Relaxed structures from a DFT study of the MnP-type NiSi(010) / 4 atomic planes of rock-salt TiN(001) / MnP-type NiSi(010) junction

They can include metastable forms and reference structures, such as a clean host or a free molecule. Learned potentials proposed many of the starting structures, and made any amorphous part.

The stack (64 N, 140 Ni, 140 Si and 64 Ti atoms), relaxed in r2SCAN under constraints:
408
Lattice="11.751 0 0 0.5616 12.142 0 0 0 45" pbc="T T F"
Si 10.036 0.248 6.5
Si 1.435 0.648 6.5
Ni 6.259 0.56 6.5
Ni 3.642 1.167 6.5
Si 5.447 2.676 6.5
Ni 1.671 2.989 6.5
Si 8.598 3.077 6.5
Ni 10.805 3.595 6.5
Si 0.859 5.105 6.5
Ni 8.834 5.417 6.5
Si 4.01 5.505 6.5
Ni 6.217 6.024 6.5
Si 8.022 7.533 6.5
Ni 4.245 7.846 6.5
Si 11.173 7.933 6.5
Ni 1.629 8.452 6.5
Si 3.434 9.962 6.5
Ni 11.408 10.274 6.5
Si 6.585 10.362 6.5
Ni 8.792 10.881 6.5
Si 7.966 0.302 8.167
Ni 9.772 1.811 8.167
Si 0.228 2.33 8.167
Ni 7.155 2.418 8.167
Si 3.378 2.73 8.167
Ni 5.184 4.24 8.167
Ni 2.567 4.846 8.167
Si 7.391 4.758 8.167
Si 10.541 5.159 8.167
Ni 0.595 6.668 8.167
Si 2.802 7.187 8.167
Ni 9.73 7.275 8.167
Si 5.953 7.587 8.167
Ni 7.758 9.096 8.167
Si 9.965 9.615 8.167
Ni 5.142 9.703 8.167
Si 1.365 10.015 8.167
Ni 3.17 11.525 8.167
Si 5.377 12.044 8.167
Ni 12.305 12.131 8.167
Si 10.036 0.248 9.835
Si 1.435 0.648 9.835
Ni 6.259 0.56 9.835
Ni 3.642 1.167 9.835
Si 5.447 2.676 9.835
Ni 1.671 2.989 9.835
Si 8.598 3.077 9.835
Ni 10.805 3.595 9.835
Si 0.859 5.105 9.835
Ni 8.834 5.417 9.835
Si 4.01 5.505 9.835
Ni 6.217 6.024 9.835
Si 8.022 7.533 9.835
Ni 4.245 7.846 9.835
Si 11.173 7.933 9.835
Ni 1.629 8.452 9.835
Si 3.434 9.962 9.835
Ni 11.408 10.274 9.835
Si 6.585 10.362 9.835
Ni 8.792 10.881 9.835
Si 9.922 9.579 11.438
Ni 11.747 0.005 11.522
Si 7.997 0.286 11.495
Ni 9.804 1.803 11.483
Si 0.275 2.302 11.526
Ni 7.181 2.411 11.493
Si 3.3 2.714 11.506
Ni 5.186 4.228 11.506
Si 7.397 4.805 11.535
Ni 2.57 4.856 11.534
Si 10.54 5.17 11.49
Ni 0.594 6.681 11.504
Si 2.804 7.221 11.485
Ni 9.707 7.272 11.494
Si 5.969 7.595 11.519
Ni 7.737 9.097 11.507
Ni 5.128 9.708 11.544
Si 1.381 10.042 11.458
Ni 3.134 11.533 11.479
Si 5.355 12.002 11.472
Si 5.384 2.526 13.018
Ni 11.375 10.272 13.018
Ni 6.256 0.49 13.119
Ni 3.556 1.065 13.102
Si 8.712 3.108 13.07
Ni 10.878 3.591 13.142
Si 0.834 5.08 13.121
Si 4.077 5.616 13.069
Ni 4.241 7.907 13.145
Si 11.133 7.982 13.134
Ni 1.643 8.513 13.109
Si 10.105 0.226 13.188
Ni 8.889 5.481 13.195
Ni 6.25 6.1 13.232
Si 3.388 10.057 13.217
Si 6.647 10.326 13.21
Ni 8.825 10.83 13.164
Ni 1.627 2.885 13.274
Si 8.038 7.628 13.29
Si 1.336 0.563 13.367
Ni 2.632 4.778 14.509
Ni 7.211 2.361 14.564
Ni 5.189 4.102 14.567
Si 7.372 4.627 14.63
Si 7.947 0.285 14.679
Ni 0.629 6.797 14.66
Ni 5.101 9.857 14.708
Si 1.169 10.14 14.69
Ni 9.803 1.754 14.788
Si 3.49 2.574 14.786
Si 10.635 5.275 14.816
Si 2.891 7.079 14.844
Si 4.748 0.018 14.895
Ni 9.799 7.443 14.893
Si 9.964 9.747 14.876
Si 5.791 7.736 14.977
Si 0.128 2.565 15.125
Ni 7.726 9.08 15.104
Ni 3.106 11.45 15.095
Ni 0.071 0.168 15.429
Ni 6.159 5.822 16.048
Ni 8.801 5.432 16.062
Si 11.675 8.481 16.144
Si 3.521 9.25 16.147
Si 5.67 2.558 16.194
Si 8.7 3.174 16.194
Si 1.014 5.259 16.233
Ni 1.962 3.213 16.3
Si 3.965 5.083 16.277
Ni 3.889 1.228 16.642
Si 7.794 7.277 16.662
Si 8.261 10.658 16.685
Si 10.028 0.697 16.803
Si 1.633 1.029 16.827
Ni 7.653 1.048 16.814
Ni 10.841 4.139 16.795
Ni 1.749 7.344 16.926
Ni 4.314 7.261 16.857
Ni 1.617 10.161 16.886
Ni 10.673 10.464 16.94
N 7.645 7.327 18.526
N 7.764 10.3 18.548
N 10.317 1.212 18.58
N 1.439 1.139 18.679
N 4.388 1.172 18.721
N 10.468 4.225 18.72
Ti 3.11 5.676 18.743
Ti 6.053 5.652 18.73
Ti 9.093 5.75 18.71
N 4.838 10.305 18.729
N 7.341 1.19 18.788
Ti 5.929 2.675 18.757
Ti 8.854 2.735 18.772
Ti 0.189 2.807 18.802
Ti 3.083 2.779 18.805
N 7.472 4.215 18.79
Ti 11.991 5.779 18.789
N 10.57 7.238 18.782
N 1.762 7.271 18.848
N 4.7 7.272 18.778
Ti 3.256 8.772 18.757
Ti 6.176 8.827 18.783
Ti 9.262 8.794 18.794
Ti 12.074 8.753 18.762
N 1.872 10.299 18.795
Ti 12.21 11.737 18.796
Ti 3.484 11.769 18.788
Ti 6.348 11.844 18.789
Ti 9.285 11.802 18.818
N 1.646 4.231 18.888
N 4.564 4.21 18.864
N 10.715 10.296 18.87
Ti 1.47 1.168 20.833
Ti 10.286 1.186 20.834
N 8.898 2.716 20.843
N 11.839 2.713 20.83
Ti 10.426 4.232 20.837
N 6.093 5.747 20.829
N 9.03 5.744 20.798
Ti 7.629 7.243 20.779
N 3.299 8.776 20.845
N 6.236 8.776 20.776
N 9.167 8.78 20.794
Ti 7.786 10.32 20.827
N 3.436 11.812 20.838
N 6.375 11.819 20.818
Ti 4.409 1.19 20.906
Ti 7.355 1.214 20.91
N 3.02 2.699 20.882
N 5.951 2.709 20.879
Ti 1.643 4.236 20.949
Ti 4.574 4.235 20.947
Ti 7.491 4.222 20.865
N 3.164 5.744 20.901
N 11.977 5.745 20.855
Ti 4.673 7.24 20.873
Ti 1.768 7.262 20.938
Ti 10.572 7.26 20.887
N 12.106 8.767 20.882
Ti 1.897 10.283 20.905
Ti 4.824 10.288 20.859
Ti 10.73 10.304 20.943
N 9.313 11.824 20.889
N 12.252 11.813 20.864
Ti 8.897 2.722 22.95
Ti 11.815 2.701 22.912
Ti 9.025 5.744 22.917
Ti 6.22 8.77 22.907
Ti 9.151 8.769 22.905
Ti 3.439 11.791 22.945
Ti 6.384 11.815 22.949
N 1.481 1.181 22.965
N 4.418 1.186 23.037
N 7.358 1.193 23.017
N 10.292 1.192 22.991
Ti 3.008 2.685 23.028
Ti 5.97 2.717 22.996
N 7.495 4.229 23.01
N 10.439 4.238 22.972
Ti 11.973 5.745 22.968
Ti 6.121 5.765 22.981
N 4.701 7.259 23.026
N 7.629 7.261 22.954
N 10.568 7.26 23
Ti 3.303 8.783 22.989
Ti 12.119 8.773 23.018
N 1.896 10.29 23.011
N 4.843 10.296 22.976
N 7.774 10.306 22.973
N 10.705 10.292 23.024
Ti 9.324 11.838 23.022
Ti 12.259 11.82 23.021
N 1.626 4.226 23.061
N 4.557 4.23 23.079
Ti 3.165 5.762 23.076
N 1.764 7.261 23.057
Ti 1.509 1.203 25.037
N 11.829 2.71 24.985
N 9.032 5.735 25.007
N 6.23 8.795 24.991
N 9.148 8.774 24.966
Ti 7.712 10.226 25.05
Ti 4.446 1.162 25.066
Ti 7.31 1.236 25.067
Ti 10.334 1.268 25.058
N 5.956 2.701 25.126
N 8.921 2.707 25.06
Ti 1.533 4.211 25.061
Ti 4.618 4.178 25.071
Ti 7.538 4.233 25.097
Ti 10.47 4.252 25.093
N 6.094 5.733 25.076
N 11.975 5.767 25.073
Ti 10.553 7.227 25.066
Ti 1.701 7.255 25.145
Ti 7.684 7.33 25.113
Ti 4.741 7.354 25.124
N 3.322 8.79 25.065
N 12.077 8.78 25.135
Ti 10.605 10.198 25.053
Ti 1.94 10.27 25.082
Ti 4.865 10.331 25.097
N 3.453 11.815 25.067
N 6.406 11.833 25.134
N 9.355 11.866 25.177
N 3.03 2.706 25.307
N 3.149 5.679 25.328
N 12.227 11.794 25.274
Ni 0.12 2.541 26.913
Ni 9.045 5.661 26.928
Ni 9.175 2.845 26.969
Ni 6.479 5.746 26.997
Ni 3.141 11.958 27.041
Si 9.161 11.977 27.03
Si 0.204 0.167 27.052
Ni 11.702 8.868 27.062
Si 2.533 2.347 27.169
Si 2.999 5.728 27.192
Ni 6.903 11.778 27.212
Si 9.777 7.747 27.622
Si 6.826 7.924 27.577
Ni 8.83 9.793 27.555
Si 7.27 3.755 27.707
Si 10.869 4.524 27.711
Si 2.092 9.831 27.66
Si 5.122 10.449 27.661
Ni 4.633 7.184 27.807
Ni 1.99 7.573 27.793
Ni 10.161 0.699 28.428
Si 10.662 10.444 28.731
Ni 7.685 1.555 28.759
Ni 3.067 3.927 28.75
Si 5.003 5.27 28.876
Si 5.481 0.846 28.959
Si 0.829 3.258 28.978
Ni 0.993 5.563 28.964
Si 7.9 5.928 29.01
Si 11.908 7.731 29.039
Ni 5.69 3.148 29.147
Si 7.302 10.433 29.069
Ni 0.989 11.25 29.066
Si 2.283 0.579 29.175
Si 9.618 2.868 29.166
Ni 10.163 6.209 29.195
Si 3.42 8.379 29.225
Ni 8.159 8.229 29.346
Ni 5.602 8.905 29.288
Ni 3.58 10.645 29.29
Si 8.894 0.303 30.488
Si 4.144 2.68 30.644
Si 7.403 2.949 30.638
Si 2.754 5.379 30.564
Ni 4.542 6.906 30.623
Ni 9.165 10.121 30.581
Ni 3.974 0.375 30.736
Si 0.124 0.637 30.665
Ni 1.966 2.176 30.691
Ni 9.148 4.494 30.747
Si 11.409 5.023 30.721
Ni 6.551 5.1 30.709
Ni 1.903 7.525 30.659
Si 9.958 7.926 30.733
Ni 11.665 9.416 30.713
Ni 11.167 2.733 30.834
Si 6.715 7.391 30.786
Si 2.08 9.899 30.784
Si 5.407 10.481 30.837
Ni 7.236 11.942 30.753
Ni 10.234 0.86 32.333
Ni 5.663 3.3 32.311
Ni 3.054 3.91 32.348
Si 4.823 5.413 32.336
Si 3.395 8.202 32.32
Ni 8.222 8.152 32.321
Ni 5.606 8.779 32.35
Si 7.491 10.294 32.349
Si 10.517 10.705 32.329
Si 2.233 0.579 32.361
Si 5.436 1.005 32.382
Ni 7.658 1.474 32.376
Si 9.411 2.965 32.397
Si 0.87 3.427 32.416
Ni 1.085 5.734 32.361
Si 7.988 5.787 32.37
Ni 10.198 6.326 32.351
Si 12.003 7.837 32.365
Ni 3.611 10.596 32.362
Ni 0.988 11.204 32.371
Si 8.796 0.218 34.02
Ni 3.972 0.306 34.02
Si 0.195 0.618 34.02
Ni 2.001 2.128 34.02
Si 4.208 2.646 34.02
Ni 11.135 2.734 34.02
Si 7.358 3.047 34.02
Ni 9.164 4.556 34.02
Si 11.371 5.075 34.02
Ni 6.547 5.163 34.02
Si 2.77 5.475 34.02
Ni 4.575 6.984 34.02
Si 6.782 7.503 34.02
Ni 1.959 7.591 34.02
Si 9.933 7.904 34.02
Ni 11.738 9.413 34.02
Si 2.194 9.932 34.02
Ni 9.122 10.02 34.02
Si 5.345 10.332 34.02
Ni 7.15 11.841 34.02
Si 2.265 0.565 35.687
Ni 10.239 0.877 35.687
Si 5.415 0.965 35.687
Ni 7.622 1.484 35.687
Si 9.427 2.993 35.687
Ni 5.651 3.305 35.687
Si 0.827 3.393 35.687
Ni 3.034 3.912 35.687
Si 4.839 5.421 35.687
Ni 1.063 5.734 35.687
Si 7.99 5.822 35.687
Ni 10.197 6.34 35.687
Si 12.002 7.85 35.687
Ni 8.225 8.162 35.687
Si 3.402 8.25 35.687
Ni 5.609 8.769 35.687
Si 7.414 10.278 35.687
Ni 3.637 10.591 35.687
Si 10.565 10.678 35.687
Ni 1.021 11.197 35.687
Si 8.796 0.218 37.355
Ni 3.972 0.306 37.355
Si 0.195 0.618 37.355
Ni 2.001 2.128 37.355
Si 4.208 2.646 37.355
Ni 11.135 2.734 37.355
Si 7.358 3.047 37.355
Ni 9.164 4.556 37.355
Si 11.371 5.075 37.355
Ni 6.547 5.163 37.355
Si 2.77 5.475 37.355
Ni 4.575 6.984 37.355
Si 6.782 7.503 37.355
Ni 1.959 7.591 37.355
Si 9.933 7.904 37.355
Ni 11.738 9.413 37.355
Si 2.194 9.932 37.355
Ni 9.122 10.02 37.355
Si 5.345 10.332 37.355
Ni 7.15 11.841 37.355

One of the parted halves (70 Ni and 70 Si atoms), relaxed in r2SCAN with the first 60 atoms held:
140
Lattice="11.751 0 0 0.5616 12.142 0 0 0 45" pbc="T T F"
Si 10.04 0.251 6.5
Ni 6.264 0.564 6.5
Si 1.44 0.651 6.5
Ni 3.647 1.17 6.5
Si 5.452 2.68 6.5
Ni 1.676 2.992 6.5
Si 8.603 3.08 6.5
Ni 10.81 3.599 6.5
Si 0.864 5.108 6.5
Ni 8.838 5.42 6.5
Si 4.015 5.508 6.5
Ni 6.222 6.027 6.5
Si 8.027 7.536 6.5
Ni 4.25 7.849 6.5
Si 11.178 7.937 6.5
Ni 1.634 8.456 6.5
Si 3.439 9.965 6.5
Ni 11.413 10.277 6.5
Si 6.59 10.365 6.5
Ni 8.797 10.884 6.5
Si 7.971 0.305 8.167
Ni 9.777 1.814 8.167
Si 0.233 2.333 8.167
Ni 7.16 2.421 8.167
Si 3.383 2.733 8.167
Ni 5.188 4.243 8.167
Ni 2.572 4.849 8.167
Si 7.396 4.762 8.167
Si 10.546 5.162 8.167
Ni 0.6 6.671 8.167
Si 2.807 7.19 8.167
Ni 9.735 7.278 8.167
Si 5.958 7.59 8.167
Ni 7.763 9.1 8.167
Si 9.97 9.618 8.167
Ni 5.147 9.706 8.167
Si 1.37 10.019 8.167
Ni 3.175 11.528 8.167
Si 5.382 12.047 8.167
Ni 12.31 12.135 8.167
Si 10.04 0.251 9.835
Ni 6.264 0.564 9.835
Si 1.44 0.651 9.835
Ni 3.647 1.17 9.835
Si 5.452 2.68 9.835
Ni 1.676 2.992 9.835
Si 8.603 3.08 9.835
Ni 10.81 3.599 9.835
Si 0.864 5.108 9.835
Ni 8.838 5.42 9.835
Si 4.015 5.508 9.835
Ni 6.222 6.027 9.835
Si 8.027 7.536 9.835
Ni 4.25 7.849 9.835
Si 11.178 7.937 9.835
Ni 1.634 8.456 9.835
Si 3.439 9.965 9.835
Ni 11.413 10.277 9.835
Si 6.59 10.365 9.835
Ni 8.797 10.884 9.835
Si 7.975 0.312 11.489
Ni 9.765 1.816 11.499
Si 0.227 2.324 11.488
Ni 7.155 2.427 11.499
Si 3.387 2.741 11.488
Ni 5.178 4.244 11.499
Si 7.391 4.752 11.488
Ni 2.566 4.855 11.498
Si 10.549 5.169 11.489
Ni 0.589 6.674 11.499
Si 2.802 7.181 11.488
Ni 9.729 7.284 11.499
Si 5.962 7.598 11.488
Ni 7.753 9.102 11.499
Si 9.966 9.61 11.489
Ni 5.141 9.712 11.499
Si 1.373 10.026 11.489
Ni 3.164 11.53 11.499
Si 5.378 12.038 11.488
Ni 12.304 12.14 11.499
Ni 6.263 0.564 13.136
Ni 3.647 1.169 13.134
Ni 1.675 2.992 13.133
Ni 10.811 3.598 13.135
Ni 8.838 5.42 13.136
Ni 6.223 6.026 13.133
Ni 4.25 7.849 13.133
Ni 1.634 8.455 13.136
Ni 11.412 10.278 13.136
Ni 8.798 10.883 13.135
Si 10.034 0.245 13.166
Si 1.44 0.662 13.167
Si 5.445 2.672 13.167
Si 8.604 3.09 13.168
Si 0.856 5.101 13.165
Si 4.017 5.52 13.164
Si 8.02 7.53 13.166
Si 11.178 7.948 13.167
Si 3.431 9.958 13.166
Si 6.591 10.375 13.167
Ni 0.005 0.004 14.815
Si 7.956 0.313 14.829
Ni 9.774 1.802 14.811
Si 0.219 2.342 14.829
Ni 7.168 2.431 14.813
Si 3.367 2.741 14.826
Ni 5.183 4.231 14.808
Si 7.378 4.77 14.828
Ni 2.579 4.859 14.806
Si 10.532 5.17 14.828
Ni 0.597 6.659 14.808
Si 2.793 7.196 14.826
Ni 9.741 7.288 14.813
Si 5.941 7.596 14.827
Ni 7.758 9.086 14.811
Si 9.953 9.626 14.829
Ni 5.154 9.714 14.809
Si 1.354 10.027 14.83
Ni 3.17 11.516 14.811
Si 5.366 12.053 14.827
Si 9.983 0.19 16.418
Ni 6.284 0.553 16.351
Si 1.461 0.733 16.417
Ni 3.669 1.156 16.352
Si 5.396 2.621 16.414
Ni 1.701 2.986 16.353
Si 8.626 3.159 16.414
Ni 10.834 3.587 16.353
Si 0.812 5.053 16.42
Ni 8.861 5.411 16.351
Si 4.028 5.583 16.419
Ni 6.238 6.011 16.353
Si 7.966 7.475 16.416
Ni 4.272 7.837 16.352
Si 11.199 8.013 16.414
Ni 1.657 8.438 16.352
Si 3.385 9.904 16.415
Ni 11.435 10.266 16.352
Si 6.606 10.443 16.416
Ni 8.815 10.869 16.354

One of the parted halves (64 N, 71 Ni, 71 Si and 64 Ti atoms), relaxed in r2SCAN with the first 60 atoms held:
270
Lattice="11.751 0 0 0.5616 12.142 0 0 0 45" pbc="T T F"
Si 4.797 0.456 34.354
Ni 11.724 0.544 34.354
Si 7.947 0.856 34.354
Ni 9.753 2.365 34.354
Si 0.209 2.884 34.354
Ni 7.136 2.972 34.354
Si 3.359 3.284 34.354
Ni 5.165 4.794 34.354
Si 7.372 5.313 34.354
Ni 2.548 5.4 34.354
Si 10.522 5.713 34.354
Ni 0.577 7.222 34.354
Si 2.784 7.741 34.354
Ni 9.711 7.829 34.354
Si 5.934 8.141 34.354
Ni 7.739 9.651 34.354
Si 9.947 10.169 34.354
Ni 5.123 10.257 34.354
Si 1.346 10.57 34.354
Ni 3.151 12.079 34.354
Si 10.017 0.802 36.021
Ni 6.24 1.115 36.021
Si 1.416 1.202 36.021
Ni 3.623 1.721 36.021
Si 5.429 3.231 36.021
Ni 1.652 3.543 36.021
Si 8.579 3.631 36.021
Ni 10.786 4.15 36.021
Si 0.84 5.659 36.021
Ni 8.815 5.971 36.021
Si 3.991 6.059 36.021
Ni 6.198 6.578 36.021
Si 8.003 8.087 36.021
Ni 4.227 8.4 36.021
Si 11.154 8.488 36.021
Ni 1.61 9.006 36.021
Si 3.415 10.516 36.021
Ni 11.39 10.828 36.021
Si 6.566 10.916 36.021
Ni 8.773 11.435 36.021
Si 4.797 0.456 37.689
Ni 11.724 0.544 37.689
Si 7.947 0.856 37.689
Ni 9.753 2.365 37.689
Si 0.209 2.884 37.689
Ni 7.136 2.972 37.689
Si 3.359 3.284 37.689
Ni 5.165 4.794 37.689
Si 7.372 5.313 37.689
Ni 2.548 5.4 37.689
Si 10.522 5.713 37.689
Ni 0.577 7.222 37.689
Si 2.784 7.741 37.689
Ni 9.711 7.829 37.689
Si 5.934 8.141 37.689
Ni 7.739 9.651 37.689
Si 9.947 10.169 37.689
Ni 5.123 10.257 37.689
Si 1.346 10.57 37.689
Ni 3.151 12.079 37.689
N 5.388 2.766 18.846
N 2.446 2.77 18.895
N 8.336 2.765 18.885
N 11.269 2.765 18.908
N 2.59 5.816 18.904
N 5.531 5.812 18.883
N 8.479 5.813 18.893
N 11.413 5.812 18.926
N 2.725 8.842 18.945
N 5.67 8.84 18.9
N 8.622 8.846 18.93
N 2.866 11.864 18.922
N 5.813 11.87 18.889
N 8.761 11.866 18.914
Ti 3.855 1.246 19.044
Ti 6.792 1.245 19.042
Ti 3.984 4.287 19.034
Ti 6.934 4.289 19.03
N 11.551 8.847 18.979
N 11.691 11.865 18.953
Ti 0.912 1.245 19.086
Ti 9.73 1.246 19.09
Ti 1.048 4.289 19.075
Ti 9.876 4.289 19.077
Ti 1.195 7.323 19.119
Ti 4.131 7.326 19.071
Ti 7.076 7.328 19.059
Ti 10.014 7.331 19.109
Ti 1.333 10.355 19.136
Ti 4.27 10.353 19.089
Ti 7.221 10.362 19.082
Ti 10.152 10.353 19.132
N 3.858 1.252 21.021
N 6.786 1.254 21.025
Ti 5.389 2.772 21.006
N 3.994 4.287 21.019
N 6.928 4.284 21.012
N 4.135 7.322 21.047
N 7.071 7.321 21.033
N 0.917 1.249 21.052
N 9.73 1.252 21.071
Ti 2.462 2.775 21.081
Ti 8.324 2.771 21.06
Ti 11.268 2.776 21.089
N 1.057 4.29 21.059
N 9.867 4.284 21.065
Ti 2.595 5.8 21.085
Ti 5.537 5.8 21.059
Ti 8.461 5.793 21.066
Ti 11.402 5.805 21.118
N 1.197 7.32 21.103
N 10.009 7.323 21.092
Ti 2.739 8.833 21.144
Ti 5.679 8.843 21.082
Ti 8.613 8.846 21.116
N 1.338 10.354 21.123
N 4.276 10.356 21.073
N 7.214 10.362 21.075
N 10.151 10.36 21.126
Ti 2.883 11.871 21.111
Ti 5.816 11.878 21.067
Ti 8.744 11.88 21.096
Ti 11.548 8.837 21.183
Ti 11.691 11.873 21.15
Ti 3.876 1.246 23.131
Ti 6.768 1.264 23.144
Ti 6.906 4.262 23.12
Ti 7.073 7.332 23.142
Ti 0.911 1.235 23.156
Ti 9.723 1.253 23.163
N 2.464 2.768 23.158
N 5.383 2.769 23.161
N 8.322 2.769 23.197
N 11.267 2.771 23.231
Ti 1.074 4.31 23.187
Ti 4.019 4.294 23.162
Ti 9.865 4.292 23.163
N 2.604 5.813 23.247
N 5.541 5.81 23.194
N 8.464 5.8 23.207
Ti 1.199 7.315 23.22
Ti 4.135 7.327 23.169
Ti 10.003 7.317 23.182
N 5.68 8.842 23.205
Ti 4.285 10.35 23.173
Ti 1.342 10.352 23.224
Ti 7.214 10.377 23.184
Ti 10.158 10.382 23.234
N 5.817 11.873 23.212
N 8.749 11.888 23.237
N 11.403 5.803 23.251
N 2.737 8.84 23.28
N 11.543 8.843 23.328
N 8.616 8.851 23.257
N 2.881 11.863 23.258
N 11.696 11.874 23.307
N 6.888 4.247 25.136
N 3.843 1.234 25.189
N 0.951 1.27 25.236
N 6.755 1.297 25.177
N 9.719 1.276 25.25
Ti 2.504 2.67 25.188
N 1.081 4.292 25.242
N 4.022 4.307 25.16
N 7.09 7.324 25.215
Ti 11.238 2.735 25.331
Ti 8.217 2.787 25.288
N 9.835 4.279 25.286
Ti 5.61 5.81 25.282
Ti 8.455 5.822 25.326
N 4.201 7.308 25.255
Ti 5.671 8.832 25.341
Ti 8.514 8.763 25.305
N 7.238 10.379 25.275
Ti 8.752 11.948 25.335
Ti 11.351 5.817 25.351
Ti 2.714 5.902 25.405
N 1.164 7.31 25.379
N 9.957 7.315 25.363
Ti 2.798 8.816 25.386
Ti 11.504 8.764 25.363
N 4.297 10.339 25.351
Ti 2.935 11.904 25.387
Ti 5.827 11.935 25.364
Ti 11.749 11.99 25.393
Ti 5.351 2.774 25.597
N 1.336 10.326 25.649
N 10.184 10.42 25.564
Si 1.273 4.054 27.002
Ni 9.583 1.54 27.136
Ni 7.478 10.555 27.206
Ni 9.431 4.12 27.269
Ni 9.88 7.756 27.443
Si 9.784 10.069 27.397
Ni 0.735 7.104 27.53
Si 1.426 10.652 27.501
Si 7.303 5.162 27.628
Ni 4.947 10.465 27.615
Si 3.452 3.23 27.687
Si 4.781 0.615 27.797
Si 7.597 0.65 27.779
Si 2.929 7.719 27.792
Si 6.091 8.494 27.843
Ni 5.145 4.741 27.92
Ni 2.525 0.021 27.981
Ni 11.69 0.483 27.983
Si 11.391 2.721 28.007
Ni 7.109 2.872 27.979
Ni 2.631 5.437 28.009
Si 10.766 5.758 27.976
Si 8.153 8.144 29.104
Ni 11.287 10.673 29.105
Ni 8.843 5.975 29.24
Si 11.173 8.381 29.196
Ni 1.577 9.025 29.19
Si 9.869 0.694 29.284
Ni 6.344 6.642 29.285
Si 6.474 10.86 29.339
Si 1.384 1.313 29.418
Si 8.663 3.571 29.401
Si 4.158 6.167 29.422
Ni 4.332 8.464 29.412
Si 3.412 10.478 29.372
Ni 8.71 11.301 29.392
Ni 3.592 1.759 29.452
Si 5.409 3.185 29.467
Ni 1.621 3.572 29.464
Si 0.91 5.771 29.474
Ni 6.186 1.066 29.553
Ni 10.807 4.206 29.592
Si 1.265 10.515 30.931
Ni 11.654 0.5 30.956
Si 7.971 0.8 31.023
Ni 9.728 2.314 31.034
Ni 7.163 2.971 31.019
Si 7.436 5.35 30.972
Ni 2.604 5.463 31.015
Si 2.778 7.821 31
Ni 9.709 7.873 30.985
Si 5.998 8.111 31.044
Ni 7.76 9.587 30.962
Si 9.987 10.164 30.952
Ni 3.08 12.052 30.987
Si 4.72 0.372 31.089
Si 0.191 2.828 31.084
Si 3.364 3.332 31.071
Ni 5.212 4.819 31.052
Si 10.511 5.819 31.101
Ni 0.573 7.311 31.086
Ni 5.12 10.212 31.092
Si 10.022 0.778 32.701
Ni 6.238 1.092 32.659
Si 1.386 1.159 32.662
Ni 3.601 1.718 32.696
Si 5.445 3.219 32.689
Ni 1.647 3.545 32.701
Si 8.578 3.643 32.69
Ni 10.794 4.157 32.676
Si 0.864 5.674 32.687
Ni 8.819 5.985 32.707
Si 4.009 6.082 32.7
Ni 6.225 6.571 32.706
Si 8.021 8.1 32.682
Ni 4.232 8.405 32.696
Si 11.129 8.517 32.697
Ni 1.606 9.02 32.695
Si 3.379 10.519 32.682
Ni 11.388 10.817 32.665
Si 6.595 10.877 32.692
Ni 8.789 11.407 32.689
